Relaxed structures: YNiZn4

In YNiZn4, every Y atom was replaced by Sc, La or Lu. Each began in the structure of YNiZn4, and the atoms and the lattice relaxed within its symmetry.

YNiZn4 (P-6m2), relaxed in LDA (GPAW):
{"group": "P-6m2", "cell": {"a": 5.014, "c": 4.077}, "sites": [["Ni", "1a", 0, 0, 0], ["Y", "1e", "2/3", "1/3", 0], ["Zn", "1c", "1/3", "2/3", 0], ["Zn", "3k", 0.1634, 0.3268, 0.5]]}

YNiZn4 (P-6m2), relaxed in OFR2 (VASP):
{"group": "P-6m2", "cell": {"a": 5.101, "c": 4.129}, "sites": [["Ni", "1a", 0, 0, 0], ["Y", "1e", "2/3", "1/3", 0], ["Zn", "1c", "1/3", "2/3", 0], ["Zn", "3k", 0.1633, 0.3266, 0.5]]}

ScNiZn4 (P-6m2), relaxed in PBEsol (our DFT code):
{"group": "P-6m2", "cell": {"a": 4.94, "c": 4.136}, "sites": [["Ni", "1a", 0, 0, 0], ["Sc", "1e", "2/3", "1/3", 0], ["Zn", "1c", "1/3", "2/3", 0], ["Zn", "3k", 0.164, 0.328, 0.5]]}

ScNiZn4 (P-6m2), relaxed in LDA (GPAW):
{"group": "P-6m2", "cell": {"a": 4.866, "c": 4.08}, "sites": [["Ni", "1a", 0, 0, 0], ["Sc", "1e", "2/3", "1/3", 0], ["Zn", "1c", "1/3", "2/3", 0], ["Zn", "3k", 0.1641, 0.3282, 0.5]]}

ScNiZn4 (P-6m2), relaxed in OFR2 (VASP):
{"group": "P-6m2", "cell": {"a": 4.949, "c": 4.135}, "sites": [["Ni", "1a", 0, 0, 0], ["Sc", "1e", "2/3", "1/3", 0], ["Zn", "1c", "1/3", "2/3", 0], ["Zn", "3k", 0.1641, 0.3281, 0.5]]}

LaNiZn4 (P-6m2), relaxed in r2SCAN (our DFT code):
{"group": "P-6m2", "cell": {"a": 5.289, "c": 4.197}, "sites": [["La", "1e", "2/3", "1/3", 0], ["Ni", "1a", 0, 0, 0], ["Zn", "1c", "1/3", "2/3", 0], ["Zn", "3k", 0.1622, 0.3243, 0.5]]}

LaNiZn4 (P-6m2), relaxed in PBEsol (our DFT code):
{"group": "P-6m2", "cell": {"a": 5.234, "c": 4.176}, "sites": [["La", "1e", "2/3", "1/3", 0], ["Ni", "1a", 0, 0, 0], ["Zn", "1c", "1/3", "2/3", 0], ["Zn", "3k", 0.1625, 0.3251, 0.5]]}

LaNiZn4 (P-6m2), relaxed in LDA (GPAW):
{"group": "P-6m2", "cell": {"a": 5.169, "c": 4.115}, "sites": [["La", "1e", "2/3", "1/3", 0], ["Ni", "1a", 0, 0, 0], ["Zn", "1c", "1/3", "2/3", 0], ["Zn", "3k", 0.1625, 0.3251, 0.5]]}

LaNiZn4 (P-6m2), relaxed in OFR2 (VASP):
{"group": "P-6m2", "cell": {"a": 5.257, "c": 4.167}, "sites": [["La", "1e", "2/3", "1/3", 0], ["Ni", "1a", 0, 0, 0], ["Zn", "1c", "1/3", "2/3", 0], ["Zn", "3k", 0.1624, 0.3248, 0.5]]}

LuNiZn4 (P-6m2), relaxed in PBEsol (our DFT code):
{"group": "P-6m2", "cell": {"a": 5.024, "c": 4.133}, "sites": [["Lu", "1e", "2/3", "1/3", 0], ["Ni", "1a", 0, 0, 0], ["Zn", "1c", "1/3", "2/3", 0], ["Zn", "3k", 0.1636, 0.3272, 0.5]]}

LuNiZn4 (P-6m2), relaxed in LDA (GPAW):
{"group": "P-6m2", "cell": {"a": 4.948, "c": 4.077}, "sites": [["Lu", "1e", "2/3", "1/3", 0], ["Ni", "1a", 0, 0, 0], ["Zn", "1c", "1/3", "2/3", 0], ["Zn", "3k", 0.1637, 0.3274, 0.5]]}

LuNiZn4 (P-6m2), relaxed in OFR2 (VASP):
{"group": "P-6m2", "cell": {"a": 5.032, "c": 4.129}, "sites": [["Lu", "1e", "2/3", "1/3", 0], ["Ni", "1a", 0, 0, 0], ["Zn", "1c", "1/3", "2/3", 0], ["Zn", "3k", 0.1636, 0.3271, 0.5]]}

ScNiZn4 (P-6m2), held on the lattice of YNiZn4, relaxed in r2SCAN (our DFT code):
{"group": "P-6m2", "cell": {"a": 5.128, "c": 4.15}, "sites": [["Ni", "1a", 0, 0, 0], ["Sc", "1e", "2/3", "1/3", 0], ["Zn", "1c", "1/3", "2/3", 0], ["Zn", "3k", 0.1632, 0.3263, 0.5]]}

ScNiZn4 (P-6m2), held on the lattice of YNiZn4, relaxed in PBEsol (our DFT code):
{"group": "P-6m2", "cell": {"a": 5.088, "c": 4.134}, "sites": [["Ni", "1a", 0, 0, 0], ["Sc", "1e", "2/3", "1/3", 0], ["Zn", "1c", "1/3", "2/3", 0], ["Zn", "3k", 0.1634, 0.3268, 0.5]]}

ScNiZn4 (P-6m2), held on the lattice of YNiZn4, relaxed in LDA (GPAW):
{"group": "P-6m2", "cell": {"a": 5.014, "c": 4.077}, "sites": [["Ni", "1a", 0, 0, 0], ["Sc", "1e", "2/3", "1/3", 0], ["Zn", "1c", "1/3", "2/3", 0], ["Zn", "3k", 0.1635, 0.327, 0.5]]}

ScNiZn4 (P-6m2), held on the lattice of YNiZn4, relaxed in OFR2 (VASP):
{"group": "P-6m2", "cell": {"a": 5.1, "c": 4.129}, "sites": [["Ni", "1a", 0, 0, 0], ["Sc", "1e", "2/3", "1/3", 0], ["Zn", "1c", "1/3", "2/3", 0], ["Zn", "3k", 0.1634, 0.3268, 0.5]]}
